Relaxed crystal structures

SrMo2As2 (I4/mmm), relaxed in r2SCAN:
{"group": "I4/mmm", "cell": {"a": 3.876, "c": 14.046}, "sites": [["Sr", "2a", 0, 0, 0], ["Mo", "4d", 0, 0.5, 0.25], ["As", "4e", 0, 0, 0.3723]]}

BaMo4As3 (P4/mmm), relaxed in r2SCAN:
{"group": "P4/mmm", "cell": {"a": 3.91, "c": 10.653}, "sites": [["Ba", "1a", 0, 0, 0], ["As", "1b", 0, 0, 0.5], ["As", "2h", 0.5, 0.5, 0.1819], ["Mo", "4i", 0, 0.5, 0.3425]]}

BaMo4As2 (Cmmm), relaxed in r2SCAN:
{"group": "Cmmm", "cell": {"a": 4.23, "b": 19.491, "c": 3.395}, "sites": [["Ba", "2a", 0, 0, 0], ["As", "4j", 0, 0.4001, 0.5], ["Mo", "4j", 0, 0.1883, 0.5], ["Mo", "4i", 0, 0.3011, 0]]}

BaMo2As2 (Immm), relaxed in r2SCAN:
{"group": "Immm", "cell": {"a": 4.118, "b": 3.688, "c": 14.567}, "sites": [["Ba", "2a", 0, 0, 0], ["Mo", "4j", 0.5, 0, 0.2547], ["As", "4i", 0, 0, 0.3662]]}

BaMo2As2 (P-3m1), relaxed in r2SCAN:
{"group": "P-3m1", "cell": {"a": 4.057, "c": 8.211}, "sites": [["Ba", "1a", 0, 0, 0], ["Mo", "2d", "1/3", "2/3", 0.5803], ["As", "2d", "1/3", "2/3", 0.2742]]}

BaMo2As2 (Cmcm), relaxed in r2SCAN:
{"group": "Cmcm", "cell": {"a": 16.611, "b": 5.697, "c": 4.534}, "sites": [["Ba", "4c", 0, 0.2474, 0.25], ["Mo", "8g", 0.2154, 0.1478, 0.25], ["As", "8g", 0.1381, 0.737, 0.25]]}

LaMo2As2 (Immm), relaxed in r2SCAN:
{"group": "Immm", "cell": {"a": 4.106, "b": 3.611, "c": 13.684}, "sites": [["La", "2a", 0, 0, 0], ["Mo", "4j", 0.5, 0, 0.2559], ["As", "4i", 0, 0, 0.376]]}

BaMo2As2 (P4/mbm), relaxed in r2SCAN:
{"group": "P4/mbm", "cell": {"a": 5.47, "c": 7.306}, "sites": [["Ba", "2d", 0, 0.5, 0], ["Mo", "4h", 0.1518, 0.6518, 0.5], ["As", "4e", 0, 0, 0.2762]]}
